Relaxed structures: Im-3m Ta(110) on I4mm BaSrTi2O6(100) [perovskite (110)]

6 cells of Ta(110) on 1 of BaSrTi2O6(100), with [1-1-1] along [010]; the film is strained by −1.7% and −2.2% in the plane and +2.2% along its normal. The learned potential PET-MAD placed the film on the substrate, for up to three pairs of terminations. DFT then relaxed up to 6 Å on each side of the interface, with the rest of the substrate held and the rest of the film rigid, and the same atoms of each slab alone.

The interface (Ba7O42Sr7Ta30Ti14), relaxed in r2SCAN+rVV10:
100
Lattice="5.5771 0 0 0 7.928 0 0 0 43.2" pbc="T T F"
O 1.207 2.054 6.539
O 4.337 5.779 6.538
Ba 5.574 7.88 7.461
O 2.77 7.865 7.584
Ti 2.512 1.963 7.699
O 2.804 3.895 7.698
Sr 5.548 3.917 7.71
Ti 3.041 5.895 7.707
O 4.341 1.905 8.914
O 1.213 5.858 8.893
O 1.497 1.866 9.188
O 4.062 5.955 9.194
Ti 5.515 1.982 10.424
O 5.566 3.871 10.42
Ti 0.052 5.98 10.421
O 0.016 7.843 10.431
Ba 2.774 3.931 10.465
Sr 2.796 7.917 10.456
O 1.398 1.908 11.826
O 4.179 1.908 11.826
O 1.391 5.872 11.834
O 4.186 5.872 11.834
Ti 2.788 1.984 13.224
O 2.788 3.88 13.224
Sr 0 3.954 13.224
Ti 2.788 5.948 13.224
O 2.788 7.844 13.224
Ba 0 7.895 13.224
O 1.398 1.908 14.622
O 4.179 1.908 14.622
O 1.391 5.872 14.615
O 4.186 5.872 14.615
Ti 0 1.984 16.013
O 0 3.88 16.013
Ba 2.788 3.931 16.013
Ti 0 5.948 16.013
O 0 7.844 16.013
Sr 2.788 7.918 16.013
O 1.398 1.908 17.404
O 4.179 1.908 17.404
O 1.391 5.872 17.411
O 4.186 5.872 17.411
Ti 2.788 1.984 18.802
O 2.788 3.88 18.802
Sr 0 3.954 18.802
Ti 2.788 5.948 18.802
O 2.788 7.844 18.802
Ba 0 7.895 18.802
O 1.39 5.909 20.25
O 1.409 1.883 20.262
O 4.17 1.881 20.26
O 4.162 5.911 20.266
O 5.57 3.891 21.52
Sr 2.782 7.886 21.485
Ti 5.573 1.955 21.554
Ba 2.791 3.92 21.555
Ti 0.008 5.876 21.567
O 5.57 7.857 21.696
O 1.393 2.057 23.125
O 4.226 2.07 23.127
O 1.355 5.7 23.087
O 4.18 5.72 23.161
O 2.753 7.85 24.137
Sr 0.029 3.922 24.252
Ti 2.753 6.03 24.345
Ba 5.555 7.886 24.303
Ti 2.8 1.924 24.352
O 2.74 3.704 25.163
O 1.432 5.988 25.901
O 3.947 1.454 25.99
Ta 3.145 5.035 27.073
Ta 2.272 2.4 27.156
Ta 1.353 7.656 27.34
Ta 5.132 2.45 27.382
Ta 0.288 5.061 27.376
Ta 4.083 7.717 27.356
Ta 1.299 3.695 29.626
Ta 4.098 3.76 29.621
Ta 2.223 6.357 29.635
Ta 0.404 1.067 29.652
Ta 3.19 1.09 29.657
Ta 5.014 6.376 29.666
Ta 2.238 2.398 32.01
Ta 5.026 2.398 32.01
Ta 0.379 5.041 32.01
Ta 3.167 5.041 32.01
Ta 1.308 7.684 32.01
Ta 4.097 7.684 32.01
Ta 0.381 1.079 34.414
Ta 3.17 1.079 34.414
Ta 1.311 3.722 34.414
Ta 4.099 3.722 34.414
Ta 2.24 6.364 34.414
Ta 5.029 6.364 34.414
Ta 2.243 2.402 36.676
Ta 5.031 2.402 36.676
Ta 0.384 5.045 36.676
Ta 3.172 5.045 36.676
Ta 1.313 7.688 36.676
Ta 4.102 7.688 36.676

The strained slab of Im-3m Ta(110) alone (Ta30), relaxed in r2SCAN+rVV10:
30
Lattice="5.5771 0 0 0 7.928 0 0 0 22.4" pbc="T T F"
Ta 2.21 2.353 6.56
Ta 4.999 2.352 6.56
Ta 0.351 4.995 6.56
Ta 3.14 4.995 6.56
Ta 1.281 7.638 6.56
Ta 4.069 7.637 6.56
Ta 0.351 1.031 8.855
Ta 3.14 1.031 8.854
Ta 1.28 3.674 8.855
Ta 4.069 3.674 8.855
Ta 2.21 6.316 8.855
Ta 4.999 6.317 8.855
Ta 2.21 2.352 11.202
Ta 4.999 2.352 11.202
Ta 0.351 4.995 11.202
Ta 3.14 4.995 11.202
Ta 1.281 7.638 11.202
Ta 4.069 7.638 11.202
Ta 0.354 1.033 13.605
Ta 3.142 1.033 13.605
Ta 1.283 3.676 13.605
Ta 4.072 3.676 13.605
Ta 2.213 6.319 13.605
Ta 5.001 6.319 13.605
Ta 2.215 2.356 15.867
Ta 5.004 2.356 15.867
Ta 0.356 4.999 15.867
Ta 3.145 4.999 15.867
Ta 1.286 7.642 15.867
Ta 4.074 7.642 15.867
